Relaxed surfaces of Bi2Ir2O7 (Fd-3m)

Miller indices refer to the conventional cell with roughly a = 10.3 Å. A slab's termination, or an adsorbate's site, needn't be the most stable one. Unless it was free, the lattice is the bulk crystal's, which may come from another functional.

A (111) slab with Bi3IrO8 beyond the crystal's formula (Bi11Ir9O36), relaxed in r2SCAN:
56
Lattice="7.3069 0 0 -3.6534 6.3279 0 0 0 28.4096" pbc="T T F"
O 1.827 3.164 7.408
O -1.827 3.562 7.365
O -3.309 6.129 7.365
O -0.344 6.129 7.365
Bi 0.037 2.131 8.196
Bi 3.616 2.131 8.196
Bi 1.827 5.23 8.196
Ir -1.827 5.273 8.268
O 5.48 1.055 9.007
O 1.827 0.7 9.28
O -0.307 4.396 9.28
O 3.961 4.396 9.28
O 0.331 2.3 10.707
O 3.323 2.3 10.707
O 1.827 4.892 10.707
Ir 1.827 1.058 11.23
Bi 5.48 1.055 11.167
Ir 0.003 4.217 11.23
Ir 3.651 4.217 11.23
O -1.827 3.543 11.712
O -3.326 6.139 11.712
O -0.328 6.139 11.712
O 1.827 1.431 13.206
O 0.326 4.031 13.206
O 3.328 4.031 13.206
O 5.48 1.055 13.473
Bi 0 0 14.205
Bi 3.653 0 14.205
Bi -1.827 3.164 14.205
Ir 1.827 3.164 14.205
O -1.827 5.273 14.937
O 0.326 2.297 15.204
O 3.328 2.297 15.204
O 1.827 4.897 15.204
O 3.981 0.189 16.698
O 6.979 0.189 16.698
O 5.48 2.785 16.698
Ir 0.003 2.111 17.179
Ir 3.651 2.111 17.179
Bi -1.827 5.273 17.242
Ir 1.827 5.27 17.179
O 1.827 1.436 17.703
O 0.331 4.028 17.703
O 3.323 4.028 17.703
O -0.307 1.932 19.13
O 3.961 1.932 19.13
O 1.827 5.628 19.13
O -1.827 5.273 19.402
Ir 5.48 1.055 20.142
Bi 1.827 1.098 20.213
Bi 0.037 4.197 20.213
Bi 3.616 4.197 20.213
O 3.998 0.199 21.045
O 6.963 0.199 21.045
O 5.48 2.766 21.045
O 1.827 3.164 21.001

A (111) slab with Bi2O7 beyond the crystal's formula (Bi20Ir18O70), relaxed in r2SCAN:
108
Lattice="7.3069 0 0 0 12.6559 0 0 0 28.4096" pbc="T T F"
O 1.725 3.834 7.283
O 0.479 6.342 7.266
O 6.951 12.38 7.294
O 3.342 6.125 7.367
O 5.481 9.741 7.392
O 4.055 12.202 7.355
O 1.852 9.467 7.494
Bi 6.992 1.73 8.158
Ir 1.784 5.305 8.236
Bi 0.14 8.295 8.237
Bi 3.667 8.443 8.207
Bi 1.912 11.579 8.235
Bi 5.163 5.085 8.298
Ir 5.463 11.445 8.272
O 1.575 1.164 8.816
O 5.478 7.065 8.932
O 5.611 0.534 9.33
O 0.217 4.665 9.295
O 1.814 7.021 9.335
O 3.985 10.587 9.301
O 6.966 10.769 9.324
O 3.282 4.619 9.394
O 6.957 2.325 10.666
O 5.441 4.911 10.737
O 1.85 11.179 10.68
O 0.338 8.624 10.758
O 3.335 8.603 10.77
O 3.983 2.315 10.856
Bi 1.937 1.261 10.988
Ir 7.287 4.25 11.209
Bi 5.491 7.321 11.193
Ir 0.01 10.55 11.232
Ir 3.661 10.518 11.249
Ir 5.495 1.047 11.254
Ir 3.633 4.244 11.294
Ir 1.828 7.385 11.287
O 1.798 3.554 11.694
O 0.307 6.15 11.743
O 5.493 9.886 11.739
O 4.01 12.439 11.714
O 6.976 12.462 11.722
O 3.328 6.146 11.769
O 5.465 1.437 13.204
O 3.955 4.003 13.231
O 6.971 4.002 13.175
O 0.334 10.368 13.203
O 3.332 10.366 13.217
O 1.839 1.084 13.34
O 1.83 7.739 13.252
O 5.473 7.361 13.462
Bi 3.651 0.011 14.131
Bi 0.033 12.636 14.1
Bi 1.827 3.164 14.205
Ir 5.48 3.164 14.205
Ir 1.827 9.492 14.205
Bi 5.48 9.492 14.205
Bi 0.002 6.317 14.279
Bi 3.62 6.347 14.31
O 5.488 11.623 14.947
O 1.814 5.243 15.07
O 3.989 2.326 15.235
O 7.005 2.325 15.179
O 5.496 4.891 15.206
O 0.322 8.618 15.192
O 3.319 8.616 15.206
O 1.824 11.245 15.158
O 0.325 0.182 16.641
O 3.347 0.178 16.666
O 1.856 2.774 16.716
O 3.984 6.521 16.688
O 6.951 6.545 16.695
O 5.467 9.098 16.671
Ir 0.021 2.084 17.116
Ir 1.825 11.599 17.123
Ir 3.673 2.078 17.201
Ir 5.466 5.281 17.156
Ir 3.644 8.434 17.178
Ir 7.3 8.465 17.161
Bi 5.469 11.663 17.217
Bi 1.717 5.067 17.422
O 6.978 4.013 17.554
O 0.318 10.381 17.639
O 5.519 1.416 17.672
O 4.004 4.003 17.743
O 1.804 7.805 17.729
O 3.315 10.359 17.652
O 0.371 1.709 19.015
O 3.437 1.663 19.115
O 5.349 5.794 19.079
O 3.994 8.214 19.085
O 6.976 8.397 19.109
O 1.839 11.963 19.074
O 5.482 11.919 19.478
O 2.078 5.164 19.594
Bi 5.798 1.243 20.112
Ir 5.497 7.539 20.137
Ir 1.869 1.023 20.173
Bi 1.742 7.405 20.174
Bi 7.294 10.54 20.203
Bi 3.513 10.689 20.172
Bi 3.968 4.598 20.252
O 1.802 9.517 20.916
O 0.311 0.203 21.043
O 5.479 9.243 21.018
O 1.929 2.494 21.127
O 4.009 6.604 21.116
O 6.905 6.782 21.054
O 3.174 12.642 21.144

A (111) slab with Bi4O7 beyond the crystal's formula (Bi22Ir18O70), relaxed in r2SCAN:
110
Lattice="7.3069 0 0 0 12.6559 0 0 0 28.4096" pbc="T T F"
O 5.48 9.991 7.327
O 1.827 3.453 7.421
O 0.271 6.177 7.406
O 3.383 6.177 7.406
O 1.827 9.419 7.428
O 3.927 12.58 7.436
O 7.033 12.58 7.436
Bi 0.007 2.141 8.184
Bi 3.646 2.141 8.184
Bi 0.063 8.37 8.2
Bi 3.591 8.37 8.2
Bi 1.827 11.536 8.162
Bi 5.48 5.206 8.251
Ir 1.827 5.291 8.303
Ir 5.48 11.622 8.299
O 1.827 1.21 8.841
O 5.48 7.156 8.958
O 5.48 0.692 9.315
O 0.31 4.407 9.288
O 3.343 4.407 9.288
O 1.827 7.053 9.267
O 3.97 10.778 9.288
O 6.99 10.778 9.288
O 3.965 2.292 10.675
O 6.996 2.292 10.675
O 5.48 4.885 10.678
O 0.322 8.633 10.696
O 3.332 8.633 10.696
O 1.827 11.238 10.685
Bi 1.827 1.053 11.174
Ir 5.48 1.056 11.234
Ir 0.008 4.217 11.231
Ir 3.646 4.217 11.231
Ir 1.827 7.394 11.233
Bi 5.48 7.369 11.191
Ir 3.659 10.559 11.221
Ir 7.302 10.559 11.221
O 1.827 3.538 11.721
O 0.318 6.144 11.72
O 3.335 6.144 11.72
O 5.48 9.88 11.713
O 3.977 12.475 11.723
O 6.983 12.475 11.723
O 5.48 1.432 13.213
O 3.974 4.026 13.206
O 6.986 4.026 13.206
O 1.827 7.751 13.211
O 0.325 10.359 13.2
O 3.329 10.359 13.2
O 1.827 1.067 13.389
O 5.48 7.372 13.453
Bi 0.001 0.002 14.199
Bi 3.653 0.002 14.199
Bi 1.827 3.164 14.205
Ir 5.48 3.164 14.205
Bi 0.001 6.326 14.21
Bi 3.653 6.326 14.21
Ir 1.827 9.492 14.205
Bi 5.48 9.492 14.205
O 1.827 5.261 15.02
O 5.48 11.612 14.957
O 3.974 2.302 15.204
O 6.986 2.302 15.204
O 5.48 4.895 15.197
O 0.325 8.624 15.21
O 3.329 8.624 15.21
O 1.827 11.233 15.199
O 0.318 0.184 16.69
O 3.335 0.184 16.69
O 1.827 2.79 16.689
O 3.977 6.508 16.687
O 6.983 6.508 16.687
O 5.48 9.104 16.696
Ir 0.008 2.111 17.178
Ir 3.646 2.111 17.178
Bi 1.827 5.275 17.235
Ir 5.48 5.272 17.175
Ir 3.659 8.425 17.189
Ir 7.302 8.425 17.189
Ir 1.827 11.589 17.176
Bi 5.48 11.615 17.219
O 5.48 1.443 17.731
O 3.965 4.036 17.734
O 6.996 4.036 17.734
O 1.827 7.746 17.724
O 0.322 10.351 17.714
O 3.332 10.351 17.714
O 0.31 1.921 19.122
O 3.343 1.921 19.122
O 5.48 5.636 19.095
O 3.97 8.206 19.121
O 6.99 8.206 19.121
O 1.827 11.93 19.142
O 5.48 11.828 19.452
O 1.827 5.118 19.569
Ir 1.827 1.036 20.106
Ir 5.48 7.361 20.111
Bi 5.48 1.121 20.159
Bi 0.007 4.187 20.226
Bi 3.646 4.187 20.226
Bi 1.827 7.448 20.248
Bi 0.063 10.613 20.209
Bi 3.591 10.613 20.209
O 0.271 0.151 21.004
O 3.383 0.151 21.004
O 1.827 2.875 20.988
O 3.927 6.404 20.973
O 7.033 6.404 20.973
O 1.827 9.564 20.982
O 5.48 8.993 21.082

A (111) slab with Bi6O10 beyond the crystal's formula (Bi22Ir16O66), relaxed in r2SCAN:
104
Lattice="7.3069 0 0 0 12.6559 0 0 0 28.4096" pbc="T T F"
O 1.827 9.321 7.305
O 5.48 3.258 7.449
O 1.827 3.527 7.443
O 0.33 6.131 7.425
O 3.324 6.131 7.425
Bi 5.48 5.278 8.25
Bi 0.108 8.34 8.214
Bi 3.545 8.34 8.214
Bi 3.677 2.277 8.323
Bi 7.283 2.277 8.323
Ir 1.827 5.268 8.313
Bi 1.827 11.342 8.334
O 1.827 0.953 9.009
O 5.48 7.409 9.1
O 5.48 0.931 9.217
O 3.688 10.575 9.19
O 7.273 10.575 9.19
O 0.311 4.359 9.315
O 3.342 4.359 9.315
O 1.827 7.109 9.282
O 3.96 2.33 10.733
O 7.001 2.33 10.733
O 5.48 4.877 10.744
O 0.329 8.581 10.767
O 3.324 8.581 10.767
O 1.827 11.247 10.791
Ir 5.48 1.073 11.144
Bi 1.827 0.984 11.152
Bi 5.48 7.43 11.22
Ir 0.017 10.51 11.185
Ir 3.636 10.51 11.185
Ir 3.656 4.236 11.286
Ir 7.304 4.236 11.286
Ir 1.827 7.38 11.295
O 5.48 9.834 11.613
O 3.994 12.456 11.569
O 6.966 12.456 11.569
O 1.827 3.586 11.765
O 0.325 6.141 11.799
O 3.329 6.141 11.799
O 5.48 1.438 13.142
O 3.981 4.068 13.249
O 6.979 4.068 13.249
O 0.293 10.336 13.178
O 3.361 10.336 13.178
O 1.827 7.727 13.262
O 1.827 1.059 13.488
O 5.48 7.381 13.505
Bi 3.661 0.005 14.168
Bi 7.3 0.005 14.168
Bi 1.827 3.164 14.205
Ir 5.48 3.164 14.205
Bi 3.661 6.323 14.241
Bi 7.3 6.323 14.241
Ir 1.827 9.492 14.205
Bi 5.48 9.492 14.205
O 1.827 5.269 14.921
O 5.48 11.603 14.904
O 1.827 11.256 15.148
O 3.981 2.26 15.161
O 6.979 2.26 15.161
O 0.293 8.648 15.231
O 3.361 8.648 15.231
O 5.48 4.89 15.268
O 0.325 0.187 16.61
O 3.329 0.187 16.61
O 1.827 2.742 16.644
O 3.994 6.528 16.84
O 6.966 6.528 16.84
O 5.48 9.15 16.797
Ir 3.656 2.092 17.124
Ir 7.304 2.092 17.124
Ir 1.827 11.604 17.115
Ir 0.017 8.474 17.224
Ir 3.636 8.474 17.224
Bi 5.48 11.554 17.19
Bi 1.827 5.344 17.258
Ir 5.48 5.255 17.266
O 1.827 7.737 17.619
O 0.329 10.403 17.642
O 3.324 10.403 17.642
O 5.48 1.451 17.666
O 3.96 3.998 17.677
O 7.001 3.998 17.677
O 0.311 1.969 19.094
O 3.342 1.969 19.094
O 1.827 11.875 19.128
O 5.48 5.397 19.192
O 3.688 8.409 19.22
O 7.273 8.409 19.22
O 5.48 11.575 19.309
O 1.827 5.375 19.4
Ir 1.827 1.06 20.097
Bi 3.677 4.051 20.087
Bi 7.283 4.051 20.087
Bi 1.827 7.641 20.076
Bi 5.48 1.049 20.16
Bi 0.108 10.644 20.196
Bi 3.545 10.644 20.196
O 0.33 0.197 20.985
O 3.324 0.197 20.985
O 1.827 2.801 20.966
O 5.48 3.07 20.961
O 1.827 9.663 21.105

A (111) slab with Bi4O7 beyond the crystal's formula (Bi22Ir18O70), relaxed in r2SCAN:
110
Lattice="7.3069 0 0 0 12.6559 0 0 0 28.4096" pbc="T T F"
O 5.48 9.987 7.344
O 4.018 12.458 7.323
O 6.942 12.458 7.323
O 1.827 3.461 7.453
O 5.48 3.46 7.536
O 0.306 6.203 7.468
O 3.348 6.203 7.468
O 1.827 9.209 7.535
Bi 0.001 2.228 8.227
Bi 3.652 2.228 8.227
Bi 1.827 11.573 8.199
Ir 5.48 11.616 8.214
Ir 1.827 5.272 8.343
Bi 0.086 8.303 8.289
Bi 3.567 8.303 8.289
Bi 5.48 5.312 8.402
O 1.827 1.002 8.98
O 5.48 0.632 9.313
O 0.307 4.363 9.305
O 3.347 4.363 9.305
O 1.827 7.07 9.316
O 3.916 10.79 9.273
O 7.044 10.79 9.273
O 3.977 2.296 10.703
O 6.984 2.296 10.703
O 1.827 11.275 10.712
O 5.48 4.866 10.759
O 0.312 8.625 10.767
O 3.341 8.625 10.767
Bi 5.48 7.525 11.084
Bi 1.827 1.003 11.191
Ir 5.48 1.052 11.228
Ir 0.008 10.577 11.222
Ir 3.645 10.577 11.222
Ir 0 4.2 11.265
Ir 3.653 4.2 11.265
Ir 1.827 7.386 11.285
O 1.827 3.55 11.747
O 5.48 9.849 11.67
O 3.973 12.482 11.698
O 6.988 12.482 11.698
O 0.299 6.147 11.753
O 3.355 6.147 11.753
O 5.48 1.443 13.195
O 3.972 4.045 13.232
O 6.988 4.045 13.232
O 5.48 7.448 13.16
O 0.307 10.346 13.2
O 3.346 10.346 13.2
O 1.827 7.729 13.251
O 1.827 1.002 13.531
Bi 3.656 6.325 14.131
Bi 7.304 6.325 14.131
Bi 1.827 3.164 14.205
Ir 5.48 3.164 14.205
Ir 1.827 9.492 14.205
Bi 5.48 9.492 14.205
Bi 3.656 0.003 14.279
Bi 7.304 0.003 14.279
O 1.827 5.326 14.878
O 3.972 2.283 15.177
O 6.988 2.283 15.177
O 5.48 4.885 15.214
O 0.307 8.638 15.209
O 3.346 8.638 15.209
O 1.827 11.255 15.159
O 5.48 11.535 15.249
O 0.299 0.181 16.657
O 3.355 0.181 16.657
O 1.827 2.778 16.663
O 3.973 6.501 16.711
O 6.988 6.501 16.711
O 5.48 9.135 16.739
Ir 0 2.128 17.145
Ir 3.653 2.128 17.145
Ir 1.827 11.598 17.124
Bi 1.827 5.325 17.219
Ir 5.48 5.276 17.181
Ir 0.008 8.407 17.187
Ir 3.645 8.407 17.187
Bi 5.48 11.458 17.326
O 0.312 10.359 17.642
O 3.341 10.359 17.642
O 5.48 1.462 17.651
O 3.977 4.032 17.707
O 6.984 4.032 17.707
O 1.827 7.709 17.697
O 0.307 1.965 19.105
O 3.347 1.965 19.105
O 5.48 5.696 19.097
O 3.916 8.193 19.137
O 7.044 8.193 19.137
O 1.827 11.914 19.094
O 1.827 5.326 19.43
Bi 5.48 1.016 20.007
Ir 1.827 1.055 20.066
Bi 0.086 10.68 20.121
Bi 3.567 10.68 20.121
Bi 0.001 4.1 20.182
Bi 3.652 4.1 20.182
Bi 1.827 7.411 20.21
Ir 5.48 7.368 20.196
O 0.306 0.125 20.942
O 3.348 0.125 20.942
O 5.48 2.868 20.874
O 1.827 9.775 20.875
O 1.827 2.866 20.956
O 4.018 6.526 21.086
O 6.942 6.526 21.086
O 5.48 8.997 21.065

A (111) slab with Bi6O12 beyond the crystal's formula (Bi22Ir16O68), relaxed in r2SCAN:
106
Lattice="7.3069 0 0 0 12.6559 0 0 0 28.4096" pbc="T T F"
O 1.827 2.49 6.974
O 5.48 3.081 7.222
O 1.827 9.615 7.432
O 5.48 10.015 7.395
O 4.016 12.518 7.37
O 6.945 12.518 7.37
Bi 0.049 2.085 8.09
Bi 3.604 2.085 8.09
Bi 1.827 11.664 8.139
Bi 5.48 4.955 8.334
Bi 0.048 8.631 8.324
Bi 3.605 8.631 8.324
Ir 5.48 11.671 8.298
O 5.48 7.351 8.985
O 1.827 1.084 9.164
O 0.074 4.202 9.194
O 3.579 4.202 9.194
O 1.827 7.304 9.164
O 3.928 10.734 9.292
O 7.032 10.734 9.292
O 5.48 0.568 9.443
O 0.312 8.671 10.709
O 3.342 8.671 10.709
O 5.48 4.879 10.771
O 1.827 11.217 10.756
O 3.973 2.234 10.898
O 6.988 2.234 10.898
Bi 5.48 7.314 11.114
Ir 1.827 7.411 11.119
Ir 3.669 4.153 11.186
Ir 7.291 4.153 11.186
Ir 5.48 1.024 11.332
Bi 1.827 1.072 11.256
Ir 0.01 10.572 11.278
Ir 3.644 10.572 11.278
O 0.341 6.123 11.53
O 3.312 6.123 11.53
O 1.827 3.492 11.637
O 5.48 9.913 11.74
O 3.973 12.454 11.827
O 6.987 12.454 11.827
O 1.827 7.772 13.127
O 3.952 4.028 13.181
O 7.008 4.028 13.181
O 0.326 10.379 13.24
O 3.328 10.379 13.24
O 5.48 1.392 13.285
O 5.48 7.402 13.461
O 1.827 1.039 13.551
Bi 0.009 6.338 14.124
Bi 3.644 6.338 14.124
Bi 1.827 3.164 14.205
Ir 5.48 3.164 14.205
Ir 1.827 9.492 14.205
Bi 5.48 9.492 14.205
Bi 0.009 12.646 14.285
Bi 3.644 12.646 14.285
O 1.827 5.288 14.858
O 5.48 11.582 14.948
O 5.48 4.936 15.125
O 3.952 2.3 15.228
O 7.008 2.3 15.228
O 0.326 8.604 15.169
O 3.328 8.604 15.169
O 1.827 11.212 15.282
O 3.973 6.53 16.583
O 6.987 6.53 16.583
O 5.48 9.071 16.669
O 1.827 2.836 16.773
O 0.341 0.205 16.88
O 3.312 0.205 16.88
Ir 5.48 5.304 17.078
Ir 0.01 8.411 17.132
Ir 3.644 8.411 17.132
Ir 3.669 2.175 17.223
Ir 7.291 2.175 17.223
Bi 1.827 5.256 17.153
Ir 1.827 11.572 17.29
Bi 5.48 11.67 17.295
O 3.973 4.094 17.511
O 6.988 4.094 17.511
O 5.48 1.448 17.639
O 1.827 7.767 17.654
O 0.312 10.313 17.7
O 3.342 10.313 17.7
O 5.48 5.76 18.966
O 3.928 8.25 19.118
O 7.032 8.25 19.118
O 0.074 2.126 19.216
O 3.579 2.126 19.216
O 1.827 5.244 19.245
O 1.827 11.68 19.245
O 5.48 11.633 19.425
Bi 5.48 1.373 20.076
Ir 5.48 7.312 20.112
Bi 0.048 10.353 20.085
Bi 3.605 10.353 20.085
Bi 0.049 4.243 20.319
Bi 3.604 4.243 20.319
Bi 1.827 7.32 20.27
O 4.016 6.466 21.04
O 6.945 6.466 21.04
O 5.48 8.969 21.014
O 1.827 9.369 20.977
O 5.48 3.246 21.188
O 1.827 3.838 21.436

A (111) slab with Bi2O5 beyond the crystal's formula (Bi20Ir18O68), relaxed in r2SCAN:
106
Lattice="7.3069 0 0 0 12.6559 0 0 0 28.4096" pbc="T T F"
O 0.633 9.598 7.086
O 3.701 5.719 7.202
O 2.099 3.194 7.365
O 7.28 12.439 7.355
O 5.118 3.204 7.49
O 7.211 6.272 7.566
Bi 5.131 7.095 8.027
Bi 1.498 7.713 8.119
Bi 5.591 0.865 8.239
Bi 1.981 1.131 8.181
Ir 3.653 4.11 8.277
Bi 0.13 4.298 8.295
Ir 0.104 10.742 8.416
O 0.065 1.839 8.923
O 3.547 8.476 8.877
O 2.141 4.985 9.254
O 5.072 5.173 9.253
O 0.096 8.921 9.345
O 5.856 11.436 9.286
O 1.475 11.549 9.347
O 3.438 2.487 9.376
O 5.157 0.873 10.701
O 7.289 4.639 10.665
O 1.456 7.182 10.653
O 5.798 7.209 10.675
O 2.144 0.871 10.781
O 3.659 10.901 10.88
Bi 3.665 8.606 10.987
Bi 0.022 2.004 11.219
Ir 1.814 5.283 11.2
Ir 5.463 5.306 11.212
Ir 7.302 8.426 11.248
Ir 3.641 2.123 11.278
Ir 1.832 11.585 11.278
Ir 5.48 11.588 11.264
O 2.149 3.365 11.749
O 5.135 3.381 11.716
O 3.64 5.925 11.715
O 1.497 9.658 11.737
O 5.818 9.681 11.739
O 0.001 12.3 11.686
O 3.676 1.749 13.246
O 1.494 5.496 13.175
O 5.797 5.478 13.18
O 7.277 8.051 13.204
O 2.16 11.789 13.227
O 5.161 11.8 13.207
O 7.303 2.081 13.448
O 3.656 8.46 13.413
Bi 3.634 6.346 14.052
Bi 1.827 3.164 14.205
Bi 5.48 3.164 14.205
Ir 7.291 6.333 14.191
Bi 1.827 9.492 14.205
Bi 5.48 9.492 14.205
Ir 3.669 12.651 14.219
Bi 0.02 12.638 14.357
O 3.658 4.247 14.961
O 7.304 10.524 14.996
O 2.16 0.832 15.234
O 5.164 0.85 15.23
O 7.284 4.579 15.163
O 1.493 7.195 15.182
O 5.799 7.183 15.202
O 3.683 10.933 15.206
O 0.014 0.403 16.694
O 5.826 2.947 16.694
O 1.505 2.963 16.661
O 3.652 6.684 16.723
O 2.157 9.326 16.673
O 5.143 9.302 16.67
Ir 0.012 4.205 17.132
Ir 1.821 7.399 17.131
Ir 5.48 7.396 17.145
Ir 1.839 1.045 17.21
Ir 5.497 1.022 17.198
Bi 3.631 4.324 17.19
Ir 3.658 10.558 17.162
Bi 7.296 10.378 17.422
O 7.302 8.083 17.529
O 1.509 5.457 17.628
O 3.672 1.689 17.745
O 5.803 5.455 17.708
O 5.162 11.774 17.734
O 2.198 11.802 17.756
O 0.215 3.841 19.033
O 2.179 7.435 19.063
O 5.104 7.548 19.124
O 3.557 10.063 19.064
O 5.889 1.155 19.157
O 1.513 1.343 19.155
O 3.589 4.488 19.486
O 0.107 10.507 19.533
Ir 3.549 8.242 19.993
Bi 3.523 2.03 20.114
Ir 0.001 2.218 20.133
Bi 1.673 5.197 20.228
Bi 5.369 5.463 20.171
Bi 2.155 11.271 20.291
Bi 5.829 11.888 20.383
O 3.749 0.056 20.843
O 5.842 3.124 20.92
O 1.554 3.134 21.045
O 3.68 6.545 21.055
O 7.26 0.609 21.208
O 3.021 9.386 21.324

A (111) slab with O7 beyond the crystal's formula (Bi18Ir18O70), relaxed in r2SCAN:
106
Lattice="7.3069 0 0 0 12.6559 0 0 0 28.4096" pbc="T T F"
O 1.755 3.823 7.229
O 4.131 12.157 7.194
O 3.139 6.346 7.264
O 6.954 12.18 7.259
O 5.488 9.809 7.431
O 0.433 6.12 7.534
O 1.781 9.555 7.558
Bi 0.17 2.654 8.066
Ir 5.438 11.513 8.232
Bi 1.599 11.62 8.207
Ir 1.899 5.422 8.276
Bi 3.59 8.409 8.289
Bi 7.279 8.413 8.274
O 1.604 1.325 8.807
O 5.421 7.39 9.034
O 1.887 7.132 9.337
O 7.016 10.647 9.301
O 3.998 10.717 9.336
O 5.612 0.358 9.401
O 0.463 4.323 9.385
O 3.109 4.671 9.47
O 6.973 2.297 10.749
O 1.823 11.163 10.724
O 0.341 8.618 10.758
O 3.327 8.629 10.789
O 3.978 2.3 10.87
O 5.486 4.905 10.928
Bi 1.915 1.244 10.958
Bi 5.473 7.181 11.138
Ir 5.496 1.012 11.22
Ir 3.661 10.535 11.246
Ir 3.634 4.245 11.258
Ir 7.292 4.2 11.291
Ir 1.834 7.406 11.286
Ir 0.007 10.516 11.258
O 1.805 3.517 11.713
O 0.353 6.128 11.735
O 5.483 9.905 11.749
O 4.004 12.442 11.706
O 6.965 12.428 11.74
O 3.336 6.161 11.756
O 5.502 1.462 13.155
O 3.977 4.009 13.188
O 6.982 4.033 13.233
O 0.325 10.357 13.229
O 3.316 10.367 13.203
O 1.82 1.086 13.331
O 1.797 7.74 13.253
O 5.495 7.358 13.536
Bi 0 12.65 14.085
Bi 3.622 12.64 14.134
Bi 1.827 3.164 14.205
Ir 5.48 3.164 14.205
Ir 1.827 9.492 14.205
Bi 5.48 9.492 14.205
Bi 0.032 6.344 14.275
Bi 3.654 6.334 14.325
O 5.465 11.626 14.874
O 1.834 5.242 15.078
O 3.978 2.295 15.176
O 6.983 2.319 15.222
O 0.337 8.616 15.207
O 3.328 8.626 15.181
O 1.856 11.243 15.156
O 5.458 4.866 15.254
O 0.317 0.167 16.654
O 3.3 0.2 16.675
O 1.848 2.811 16.696
O 6.956 6.542 16.704
O 3.996 6.556 16.67
O 5.477 9.078 16.661
Ir 3.668 2.128 17.119
Ir 1.819 11.577 17.124
Ir 0.02 2.083 17.152
Ir 5.464 5.316 17.19
Ir 7.299 8.449 17.164
Ir 3.646 8.468 17.152
Bi 5.487 11.802 17.272
O 5.475 1.423 17.482
O 6.982 4.027 17.54
Bi 1.738 5.084 17.452
O 0.327 10.355 17.621
O 3.988 4.031 17.661
O 1.83 7.821 17.685
O 3.312 10.366 17.651
O 0.545 1.657 18.94
O 3.191 2.005 19.024
O 5.349 5.97 19.008
O 3.944 8.337 19.109
O 6.962 8.267 19.073
O 1.767 11.852 19.072
O 5.539 11.594 19.376
O 2.05 5.003 19.603
Ir 1.755 0.906 20.133
Bi 0.064 10.575 20.12
Bi 3.681 10.571 20.136
Bi 2.054 7.364 20.203
Ir 5.523 7.471 20.178
Bi 3.484 3.674 20.343
O 3.22 0.208 20.875
O 1.872 9.429 20.852
O 5.473 9.175 20.979
O 0.514 12.637 21.146
O 1.898 2.505 21.18
O 4.006 6.803 21.151
O 6.829 6.827 21.215
